Relaxed surfaces of LaBi3O4Br4 (C2/m)

Miller indices refer to the conventional cell with roughly a = 11.2 Å, b = 11.2 Å, c = 8.0 Å, beta = 90.0°. A slab's termination, or an adsorbate's site, needn't be the most stable one. Unless it was free, the lattice is the bulk crystal's, which may come from another functional.

A (001) slab (6 Bi, 8 Br, 2 La and 8 O atoms), relaxed in r2SCAN+rVV10:
24
Lattice="7.9306 0 0 -0.0006 7.9306 0 0 0 21.2293" pbc="T T F"
Br 0.973 0.973 7.81
Br 4.99 0.962 7.768
Br 0.962 4.99 7.768
Br 4.984 4.985 7.79
La 6.942 6.942 9.256
Bi 2.971 2.971 9.405
Bi 6.938 2.972 9.42
Bi 2.972 6.939 9.42
O 3.027 1.014 10.591
O 6.888 1.043 10.615
O 1.013 3.027 10.591
O 4.933 2.997 10.615
O 2.997 4.934 10.615
O 6.916 4.904 10.638
O 1.042 6.888 10.615
O 4.903 6.917 10.638
Bi 4.958 0.992 11.81
Bi 0.992 4.958 11.81
Bi 4.959 4.96 11.824
La 0.988 0.988 11.973
Br 2.946 2.946 13.439
Br 6.957 6.957 13.42
Br 6.968 2.941 13.461
Br 2.94 6.968 13.461

A (001) slab with CO added as an adsorbate (6 Bi, 8 Br, 1 C, 2 La and 9 O atoms), relaxed in r2SCAN+rVV10 with the first 16 atoms held:
26
Lattice="7.9306 0 0 -0.0006 7.9306 0 0 0 21.2293" pbc="T T F"
Br 4.99 0.962 6.518
Br 0.962 4.99 6.518
Br 4.984 4.985 6.54
Br 0.973 0.973 6.56
La 6.942 6.942 8.006
Bi 2.971 2.971 8.155
Bi 6.938 2.972 8.17
Bi 2.972 6.939 8.17
O 3.027 1.014 9.341
O 1.013 3.027 9.341
O 6.888 1.043 9.365
O 4.933 2.997 9.365
O 2.997 4.934 9.365
O 6.916 4.904 9.388
O 1.042 6.888 9.365
O 4.903 6.917 9.388
Bi 4.958 0.992 10.543
Bi 0.991 4.958 10.543
Bi 4.959 4.959 10.577
La 0.988 0.988 10.762
Br 2.981 2.981 12.18
Br 6.923 2.983 12.202
Br 2.982 6.924 12.201
Br 6.921 6.922 12.162
C 0.985 0.986 13.639
O 0.985 0.986 14.765

A (001) slab with CO added as an adsorbate (6 Bi, 8 Br, 1 C, 2 La and 9 O atoms), relaxed in r2SCAN+rVV10 with the first 16 atoms held:
26
Lattice="7.9306 0 0 -0.0006 7.9306 0 0 0 21.2293" pbc="T T F"
Br 4.99 0.962 6.518
Br 0.962 4.99 6.518
Br 4.984 4.985 6.54
Br 0.973 0.973 6.56
La 6.942 6.942 8.006
Bi 2.971 2.971 8.155
Bi 6.938 2.972 8.17
Bi 2.972 6.939 8.17
O 3.027 1.014 9.341
O 1.013 3.027 9.341
O 6.888 1.043 9.365
O 4.933 2.997 9.365
O 2.997 4.934 9.365
O 6.916 4.904 9.388
O 1.042 6.888 9.365
O 4.903 6.917 9.388
Bi 4.958 0.992 10.553
Bi 0.991 4.959 10.553
Bi 4.959 4.96 10.589
La 0.989 0.989 10.719
Br 2.932 2.932 12.184
Br 6.984 2.926 12.206
Br 2.925 6.984 12.208
Br 6.971 6.971 12.161
C 4.956 4.953 14.032
O 4.954 4.946 15.159
